Relaxed point defects in HgCd2O3 (R-3m)

Each is one defect in a periodic cell, named by the atoms that it adds and removes. Nearby atoms may have rearranged, and its site needn't be the most stable one. Unless it was free, the lattice is the bulk crystal's, which may come from another functional.

Si in place of one O atom (Cd18Hg9O26Si, charge -2), loosely relaxed in r2SCAN:
54
Lattice="-5.1296 -8.8848 0 5.1296 -8.8848 0 1.7099 -4.936 8.9424" pbc="T T T"
Hg -1.673 -14.833 0.034
Hg -3.414 -11.809 0.031
Hg 0.007 -11.839 0.008
Hg 3.38 -11.839 0.005
Hg 1.719 -8.914 0.006
Hg 1.678 -14.856 0.066
Hg -1.772 -8.88 0.067
Hg -0.018 -5.93 0.083
Si 0.115 -17.703 1.71
O -1.749 -14.742 2.033
O -3.376 -11.908 2.03
O 3.325 -11.876 2.001
O 0.005 -11.836 1.989
O 1.631 -8.932 2.001
O 1.746 -14.682 2.059
O -1.58 -8.899 2.06
O 0 -5.91 2.065
Cd 5.083 -10.911 3.128
Cd 3.353 -7.909 3.136
Cd 1.846 -16.698 3.188
Cd 0 -13.809 3.157
Cd 3.415 -13.777 3.192
Cd -1.703 -10.854 3.158
Cd 1.687 -10.863 3.199
Cd 0.034 -7.91 3.194
Cd 1.722 -4.924 3.228
O -1.625 -12.779 4.44
O 5.075 -12.759 4.413
O 1.74 -6.986 4.415
O 1.754 -18.713 4.521
O 0.051 -15.773 4.52
O 3.424 -15.787 4.502
O 1.697 -12.823 4.535
O 0.002 -9.889 4.537
O 3.357 -9.899 4.576
Cd -1.627 -14.836 5.726
Cd -3.403 -11.757 5.727
Cd -0.056 -5.954 5.698
Cd -0.003 -17.773 5.769
Cd 1.693 -14.782 5.845
Cd -0.003 -11.847 5.842
Cd 3.414 -11.83 5.846
Cd -1.696 -8.911 5.845
Cd 1.72 -8.898 5.85
O 1.712 -4.933 6.387
O 3.431 -13.819 6.938
O 0.007 -7.895 6.937
O 1.712 -16.782 6.962
O -0.021 -13.817 7.007
O -1.717 -10.882 7.007
O 1.699 -10.871 7.038
O 5.147 -10.849 6.969
O 3.444 -7.891 6.965
Hg 1.556 -5.065 8.408

Si in place of one O atom (Cd18Hg9O26Si, atomic moments summing to 1.4 μB), loosely relaxed in r2SCAN:
54
Lattice="-5.1296 -8.8848 0 5.1296 -8.8848 0 1.7099 -4.936 8.9424" pbc="T T T"
Hg 1.709 -8.87 0.02
Hg -0.129 -6.089 0.009
Hg -1.585 -2.846 0.031
Hg 1.703 -14.813 0.05
Hg 0.015 -11.834 0.088
Hg -0.041 -17.572 0.335
Si -3.048 -9.724 1.281
O -3.462 -11.156 1.936
O -1.773 -14.785 2.012
O 1.676 -14.766 2.049
O 3.54 -11.714 2.02
O 1.622 -8.884 2.021
O -0.111 -6.014 2.009
O -0.057 -11.819 2.084
O -2.01 -8.879 2.187
Cd 3.415 -13.751 3.119
Cd 1.718 -10.849 3.135
Cd 3.325 -7.894 3.107
Cd 1.61 -4.962 3.094
Cd -0.056 -13.806 3.213
Cd -0.065 -7.919 3.205
Cd 1.679 -16.617 3.398
Cd 5.093 -10.836 3.386
Cd -1.646 -10.873 3.453
O -0.137 -15.895 4.325
O -1.898 -12.851 4.363
O 1.782 -12.753 4.407
O 3.398 -9.818 4.445
O 1.64 -6.923 4.446
O 0.011 -3.97 4.422
O 0.011 -9.81 4.546
O 1.664 -18.702 4.578
O 3.469 -15.774 4.556
Cd -1.899 -14.76 5.686
Cd 1.862 -14.745 5.748
Cd 0.051 -11.76 5.8
Cd 3.417 -11.819 5.81
Cd 1.743 -8.841 5.837
Cd -0.014 -17.699 5.871
Cd -3.427 -11.874 5.905
Cd -1.703 -8.846 5.937
Cd 0.048 -5.873 5.883
O 0.024 -13.825 6.347
O 5.117 -10.83 6.922
O 3.447 -7.778 6.922
O 1.724 -16.695 7.019
O 3.45 -13.753 6.972
O -1.672 -10.861 6.99
O 1.722 -10.854 6.963
O 0.045 -7.877 6.992
O 1.686 -4.89 7.053
Hg -0.25 -14.658 8.194
Hg 5.169 -10.959 8.938
Hg 3.31 -8.641 8.907

Si in place of one O atom (Cd18Hg9O26Si, charge +2), loosely relaxed in r2SCAN:
54
Lattice="-5.1296 -8.8848 0 5.1296 -8.8848 0 1.7099 -4.936 8.9424" pbc="T T T"
Hg 3.3 -11.858 0.008
Hg 1.624 -14.784 0.075
Hg 1.711 -8.866 0.127
Hg 0.015 -5.866 0.056
Hg 1.102 -2.593 0.257
O -1.723 -14.52 1.811
O -0.255 -11.968 1.779
O -0.085 -17.645 1.944
O -1.751 -8.637 1.881
O 3.258 -11.826 2.019
O -0.097 -5.919 2.03
O 1.535 -14.684 2.068
O 1.639 -8.87 2.107
Si -1.409 -12.996 2.378
O -2.815 -12.195 2.378
Cd 5.057 -10.821 3.044
Cd 1.648 -16.709 3.119
Cd 3.346 -13.801 3.135
Cd 1.683 -10.868 3.227
Cd -1.726 -10.399 3.157
Cd -0.014 -7.862 3.21
Cd 3.409 -7.92 3.197
Cd 1.411 -5.117 3.386
Cd 0.15 -13.972 3.847
O -3.467 -9.94 4.417
O -0.004 -15.979 4.54
O 5.098 -12.761 4.452
O -0.003 -9.987 4.486
O 3.391 -9.891 4.466
O -1.663 -6.908 4.49
O 1.802 -6.948 4.533
O 1.811 -12.81 4.603
Cd -3.396 -11.821 5.729
Cd -0.004 -17.865 5.775
Cd 3.441 -11.856 5.811
Cd -1.632 -8.922 5.818
Cd 1.904 -14.817 5.933
Cd 1.849 -8.896 5.946
Cd 0.013 -5.934 5.907
Cd 0.089 -11.774 5.951
Cd -1.678 -15.132 6.087
O 1.772 -16.836 6.779
O 0.027 -13.849 6.824
O 5.179 -10.965 6.827
O 1.82 -4.878 6.813
O 0.036 -7.933 6.938
O -1.712 -10.912 6.992
O 1.791 -10.868 7.022
O 3.521 -13.796 7.084
O 3.614 -8.14 7.17
Hg 1.608 -16.785 8.717
Hg -0.034 -13.757 8.836
Hg 5.042 -10.787 8.758
Hg 1.704 -22.578 8.859

Si in place of one O atom (Cd18Hg9O26Si, charge +4), relaxed in r2SCAN:
54
Lattice="-5.1296 -8.8848 0 5.1296 -8.8848 0 1.7099 -4.936 8.9424" pbc="T T T"
Hg -0.041 -5.946 0.001
Hg 3.336 -11.814 0.057
Hg 1.705 -8.976 0.064
Hg 0.146 -17.686 0.815
O 1.746 -14.457 1.685
O -1.374 -9.032 1.681
O -0.02 -11.859 1.884
O -1.732 -14.76 1.969
O -3.39 -11.884 1.967
O 3.416 -11.751 2.049
O -0.042 -5.946 2.007
O 1.81 -8.931 2.055
Cd -2.601 -7.43 2.382
Cd -0.01 -13.784 3.044
Cd -1.681 -10.887 3.041
Cd 1.619 -10.909 3.08
Cd 3.442 -13.726 3.175
Cd 5.192 -11.284 3.191
Cd 0.104 -7.923 3.174
Cd 3.091 -7.623 3.209
Cd 1.683 -4.95 3.177
Si 0.424 -17.529 3.439
O 0.358 -15.98 3.896
O -3.394 -9.467 3.895
O 4.236 -9.407 4.082
O -1.793 -12.886 4.445
O 1.719 -12.811 4.414
O 0.024 -9.872 4.411
O -1.644 -6.874 4.371
O 5.132 -12.919 4.663
O 1.635 -6.868 4.67
Cd 1.704 -14.926 5.616
Cd -1.804 -8.836 5.616
Cd -0.069 -11.89 5.701
Cd 3.275 -12.061 5.929
Cd 1.457 -8.905 5.929
Cd -0.044 -5.947 6.041
Cd -2.005 -14.718 6.071
Cd -3.487 -12.146 6.059
Cd -0.186 -17.887 6.227
O -0.039 -13.964 6.651
O -1.847 -10.831 6.653
O 1.603 -16.855 6.83
O 4.999 -11.051 6.937
O 1.635 -10.905 6.934
O 3.2 -7.924 6.935
O 3.251 -13.996 7.026
O -0.228 -7.956 7.021
O 1.624 -4.984 7.621
Hg 3.368 -19.544 8.634
Hg 0.151 -13.97 8.63
Hg 1.658 -16.817 8.842
Hg 5.051 -10.982 8.937
Hg 3.278 -7.906 8.933

Si in place of one O atom (Cd18Hg9O26Si, charge -1, atomic moments summing to 0.6 μB), loosely relaxed in r2SCAN:
54
Lattice="-5.1296 -8.8848 0 5.1296 -8.8848 0 1.7099 -4.936 8.9424" pbc="T T T"
Hg -1.694 -14.811 0.019
Hg -3.424 -11.803 0.023
Hg 0.012 -11.833 0.003
Hg 3.405 -11.818 0.019
Hg 1.716 -8.899 0.012
Hg 1.697 -14.833 0.054
Hg -1.753 -8.871 0.052
Hg -0.018 -5.92 0.052
Si -0.005 -17.744 1.778
O 1.714 -14.777 2.047
O -1.749 -14.73 2.017
O -3.393 -11.882 2.019
O 0.018 -11.828 1.985
O 3.365 -11.848 2.007
O -1.684 -8.882 2.046
O 1.645 -8.918 2.001
O -0.017 -5.913 2.036
Cd -0.006 -13.8 3.152
Cd 3.397 -13.795 3.169
Cd 5.114 -10.955 3.201
Cd -1.7 -10.855 3.15
Cd 1.693 -10.853 3.198
Cd -0.004 -7.909 3.167
Cd 3.304 -7.843 3.182
Cd 1.706 -4.919 3.204
Cd 1.812 -16.718 3.268
O -1.64 -12.778 4.438
O 5.069 -12.806 4.426
O 1.693 -6.964 4.427
O 1.739 -18.726 4.518
O 0.038 -15.765 4.52
O 3.423 -15.785 4.505
O 1.707 -12.824 4.51
O -0.007 -9.866 4.521
O 3.384 -9.885 4.545
Cd -1.629 -14.817 5.736
Cd -3.394 -11.763 5.74
Cd -0.053 -5.948 5.716
Cd -0.01 -17.765 5.793
Cd 1.7 -14.77 5.849
Cd 0 -11.839 5.821
Cd 3.411 -11.832 5.839
Cd 1.712 -8.889 5.84
Cd -1.689 -8.902 5.853
O 1.72 -4.928 6.454
O 1.713 -16.775 6.957
O -0.008 -13.8 7.001
O 3.438 -13.811 6.954
O -1.703 -10.87 7.005
O 1.7 -10.861 7.007
O 5.146 -10.854 6.957
O 0.012 -7.88 6.964
O 3.427 -7.878 6.96
Hg 1.621 -4.976 8.468

Si in place of one O atom (Cd18Hg9O26Si, charge +3, atomic moments summing to 0.8 μB), loosely relaxed in r2SCAN:
54
Lattice="-5.1296 -8.8848 0 5.1296 -8.8848 0 1.7099 -4.936 8.9424" pbc="T T T"
Hg 3.368 -11.853 0.022
Hg 0.007 -5.887 0.044
Hg 1.635 -14.79 0.051
Hg 1.714 -8.873 0.106
Hg 1.27 -2.717 0.185
O -1.729 -14.508 1.838
O -0.28 -11.985 1.799
O -1.741 -8.666 1.849
O -0.037 -17.747 1.939
O 1.578 -14.712 2.047
O 3.354 -11.823 2.023
O -0.082 -5.921 2.02
O 1.652 -8.884 2.088
O -2.887 -12.157 2.303
Si -1.474 -12.968 2.378
Cd 1.666 -16.732 3.11
Cd 3.372 -13.807 3.136
Cd 5.075 -10.831 3.141
Cd 1.714 -10.864 3.204
Cd -1.712 -10.395 3.175
Cd -0.017 -7.867 3.183
Cd 3.412 -7.945 3.157
Cd 1.403 -5.123 3.399
Cd 0.21 -13.985 3.741
O -3.449 -9.928 4.432
O -0.05 -15.977 4.487
O 5.117 -12.761 4.485
O 0.013 -9.968 4.481
O 3.396 -9.878 4.489
O 1.788 -6.96 4.52
O -1.673 -6.908 4.487
O 1.804 -12.775 4.561
Cd 0 -17.835 5.767
Cd -3.408 -11.819 5.778
Cd 3.437 -11.85 5.826
Cd -1.638 -8.908 5.831
Cd 1.895 -14.799 5.919
Cd 0.087 -11.768 5.928
Cd 1.797 -8.903 5.891
Cd 0.007 -5.946 5.917
Cd -1.688 -15.062 5.976
O 1.755 -16.812 6.786
O 0.017 -13.843 6.792
O 5.163 -10.91 6.839
O 1.81 -4.899 6.842
O -1.71 -10.906 6.975
O 1.784 -10.857 7.012
O 0.041 -7.935 6.964
O 3.514 -13.788 7.067
O 3.552 -8.071 7.108
Hg 1.613 -16.779 8.732
Hg -0.023 -13.756 8.801
Hg 5.046 -10.795 8.775
Hg -3.399 -13.763 8.869

Si in place of one O atom (Cd18Hg9O26Si, charge +1, atomic moments summing to 0.8 μB), loosely relaxed in r2SCAN:
54
Lattice="-5.1296 -8.8848 0 5.1296 -8.8848 0 1.7099 -4.936 8.9424" pbc="T T T"
Hg 1.711 -14.803 0.034
Hg 1.682 -8.866 0.031
Hg -0.128 -6.071 0.023
Hg -1.609 -2.842 0.028
Hg 0.014 -11.849 0.105
Hg -4.874 -8.798 0.109
Si -2.983 -9.751 1.328
O -1.733 -14.863 1.991
O 1.677 -14.767 2.028
O 3.53 -11.694 2.013
O -3.454 -11.168 1.954
O 1.652 -8.883 2.021
O -0.104 -6 2.022
O -0.062 -11.821 2.098
O -1.978 -8.875 2.218
Cd 3.406 -13.738 3.111
Cd 1.621 -4.97 3.077
Cd -0.051 -13.812 3.203
Cd 1.713 -10.849 3.152
Cd -0.059 -7.914 3.209
Cd 3.303 -7.902 3.17
Cd 1.671 -16.607 3.391
Cd 5.078 -10.833 3.382
Cd -1.627 -10.879 3.494
O -0.141 -15.889 4.329
O -1.904 -12.874 4.345
O 1.774 -12.757 4.417
O -0.001 -3.961 4.417
O 3.398 -9.815 4.465
O 1.624 -6.91 4.458
O 1.65 -18.688 4.568
O 3.447 -15.774 4.551
O 0.019 -9.805 4.562
Cd -1.899 -14.753 5.674
Cd 1.855 -14.743 5.747
Cd 0.057 -11.764 5.824
Cd 3.41 -11.821 5.825
Cd -0.001 -5.879 5.844
Cd -0.029 -17.69 5.883
Cd -3.453 -11.832 5.85
Cd -1.722 -8.837 5.943
Cd 1.724 -8.836 5.865
O 0.017 -13.835 6.37
O 5.113 -10.825 6.941
O 3.423 -7.753 6.938
O 1.696 -16.687 7.039
O 3.433 -13.754 6.996
O -1.693 -10.866 6.977
O 1.719 -10.846 6.98
O 0.016 -7.86 6.993
O 1.605 -4.845 6.988
Hg -0.239 -14.674 8.202
Hg 5.162 -10.96 8.934
Hg 3.325 -8.639 8.913
